Relaxed crystal structures

Ti2FeRu5B2 (P4/mbm), relaxed in r2SCAN:
{"group": "P4/mbm", "cell": {"a": 9.098, "c": 2.977}, "sites": [["Fe", "2a", 0, 0, 0], ["Ti", "4g", 0.1752, 0.6752, 0], ["Ru", "2c", 0, 0.5, 0.5], ["Ru", "8j", 0.0734, 0.2116, 0.5], ["B", "4g", 0.3746, 0.8746, 0]]}

Ti2FeRh5B2 (P4/mbm), relaxed in r2SCAN:
{"group": "P4/mbm", "cell": {"a": 9.125, "c": 3.012}, "sites": [["Fe", "2a", 0, 0, 0], ["Ti", "4g", 0.176, 0.676, 0], ["Rh", "2c", 0, 0.5, 0.5], ["Rh", "8j", 0.0718, 0.2154, 0.5], ["B", "4g", 0.3747, 0.8747, 0]]}

Ti3FeIr4B2 (P4/mbm), relaxed in r2SCAN:
{"group": "P4/mbm", "cell": {"a": 9.245, "c": 2.932}, "sites": [["Ti", "2a", 0, 0, 0], ["Ti", "4g", 0.1698, 0.6698, 0], ["Fe", "2c", 0, 0.5, 0.5], ["Ir", "8j", 0.0695, 0.22, 0.5], ["B", "4g", 0.3912, 0.8912, 0]]}

Sc2TiFeIr4B2 (P4/mbm), relaxed in r2SCAN:
{"group": "P4/mbm", "cell": {"a": 9.321, "c": 2.995}, "sites": [["Ti", "2a", 0, 0, 0], ["Sc", "4g", 0.1725, 0.6725, 0], ["Fe", "2c", 0, 0.5, 0.5], ["Ir", "8j", 0.0671, 0.2214, 0.5], ["B", "4g", 0.3894, 0.8894, 0]]}

Sc2FeIr4SiB2 (P4/mbm), relaxed in r2SCAN:
{"group": "P4/mbm", "cell": {"a": 9.19, "c": 2.955}, "sites": [["Si", "2a", 0, 0, 0], ["Sc", "4g", 0.1718, 0.6718, 0], ["Fe", "2c", 0, 0.5, 0.5], ["Ir", "8j", 0.067, 0.2152, 0.5], ["B", "4g", 0.3873, 0.8873, 0]]}

Sc2FeRh4AlB2 (P4/mbm), relaxed in r2SCAN:
{"group": "P4/mbm", "cell": {"a": 9.209, "c": 2.964}, "sites": [["Al", "2a", 0, 0, 0], ["Sc", "4g", 0.1737, 0.6737, 0], ["Fe", "2c", 0, 0.5, 0.5], ["Rh", "8j", 0.0667, 0.2198, 0.5], ["B", "4g", 0.386, 0.886, 0]]}

Sc2FeRh4SiB2 (P4/mbm), relaxed in r2SCAN:
{"group": "P4/mbm", "cell": {"a": 9.109, "c": 2.973}, "sites": [["Si", "2a", 0, 0, 0], ["Sc", "4g", 0.1722, 0.6722, 0], ["Fe", "2c", 0, 0.5, 0.5], ["Rh", "8j", 0.0677, 0.2148, 0.5], ["B", "4g", 0.3868, 0.8868, 0]]}

Hf2FeIr5B2 (P4/mbm), relaxed in r2SCAN:
{"group": "P4/mbm", "cell": {"a": 9.11, "c": 3.26}, "sites": [["Fe", "2a", 0, 0, 0], ["Hf", "4g", 0.1774, 0.6774, 0], ["Ir", "2c", 0, 0.5, 0.5], ["Ir", "8j", 0.0715, 0.2145, 0.5], ["B", "4g", 0.3771, 0.8771, 0]]}

Sc2TiFeRh4B2 (P4/mbm), relaxed in r2SCAN:
{"group": "P4/mbm", "cell": {"a": 9.254, "c": 3.01}, "sites": [["Ti", "2a", 0, 0, 0], ["Sc", "4g", 0.1725, 0.6725, 0], ["Fe", "2c", 0, 0.5, 0.5], ["Rh", "8j", 0.0681, 0.221, 0.5], ["B", "4g", 0.389, 0.889, 0]]}
